Relaxed crystal structures

NbPO2N2 (I41md), relaxed in HSE06:
{"group": "I4_1md", "cell": {"a": 6.506, "c": 5.767}, "sites": [["Nb", "4a", 0, 0, 0], ["P", "4a", 0, 0, 0.5208], ["O", "8b", 0, 0.1762, 0.3345], ["N", "8b", 0, 0.3153, 0.9507]]}

NbSiO3N (Ima2), relaxed in HSE06:
{"group": "Ima2", "cell": {"a": 6.48, "b": 5.927, "c": 6.404}, "sites": [["Nb", "4b", 0.25, 0.3656, 0.75], ["Si", "4b", 0.25, 0.627, 0.2339], ["N", "4b", 0.25, 0.4233, 0.0525], ["O", "4b", 0.25, 0.4519, 0.4293], ["O", "8c", 0.0663, 0.8148, 0.2403]]}
